Relaxed structures from a DFT study of a (001) superlattice of rutile TiO2 and HfO2; 3 and 3 cation planes in turn, stress-free

They can include metastable forms, forms that only their symmetry keeps from distorting, and reference structures, such as a clean host or a free molecule. Many lattices were held, and may come from another functional. Learned potentials proposed many of the starting structures, and made any amorphous part.

A crystal, started in the rutile structure (HfTiO4), relaxed in PBEsol with the lattice free:
{"group": "Pm", "cell": {"a": 4.721, "b": 9.243, "c": 4.728, "beta": 90.3}, "sites": [["Hf", "1b", 0.993, 0.5, 0.0082], ["Hf", "2c", 0.5002, 0.3245, 0.5], ["O", "1a", 0.1886, 0, 0.8108], ["O", "1a", 0.8042, 0, 0.1929], ["O", "1b", 0.3065, 0.5, 0.3069], ["O", "1b", 0.6945, 0.5, 0.6942], ["O", "2c", 0.1893, 0.3212, 0.8112], ["O", "2c", 0.3019, 0.1531, 0.3016], ["O", "2c", 0.7006, 0.1535, 0.6992], ["O", "2c", 0.8079, 0.3205, 0.1919], ["Ti", "1a", 0.5106, 0, 0.4671], ["Ti", "2c", 0.9991, 0.1582, 0.9815]]}

A crystal, started in the rutile structure (HfTiO4), relaxed in r2SCAN+rVV10 with the lattice free:
{"group": "Pm", "cell": {"a": 4.711, "b": 9.266, "c": 4.715, "beta": 90.27}, "sites": [["Hf", "1b", 0.9946, 0.5, 0.0058], ["Hf", "2c", 0.5003, 0.3246, 0.4994], ["O", "1a", 0.19, 0, 0.8086], ["O", "1a", 0.8039, 0, 0.1934], ["O", "1b", 0.3064, 0.5, 0.3062], ["O", "1b", 0.6941, 0.5, 0.6935], ["O", "2c", 0.1895, 0.3212, 0.8102], ["O", "2c", 0.3012, 0.1534, 0.3007], ["O", "2c", 0.7002, 0.1538, 0.6991], ["O", "2c", 0.8083, 0.3208, 0.1911], ["Ti", "1a", 0.5084, 0, 0.4731], ["Ti", "2c", 0.9998, 0.1581, 0.9847]]}

A crystal, started in the rutile structure (HfTiO4), relaxed in LDA with the lattice free:
{"group": "Amm2", "cell": {"a": 9.184, "b": 6.603, "c": 6.634}, "sites": [["Hf", "2a", 0, 0, 0.9926], ["Hf", "4c", 0.1759, 0, 0.4987], ["O", "2b", 0.5, 0, 0.1906], ["O", "2b", 0.5, 0, 0.8042], ["O", "4c", 0.179, 0, 0.1881], ["O", "4c", 0.1801, 0, 0.8074], ["O", "4d", 0, 0.1936, 0.4994], ["O", "8f", 0.3472, 0.1999, 0.4989], ["Ti", "2b", 0.5, 0, 0.5144], ["Ti", "4c", 0.3422, 0, 0.0055]]}
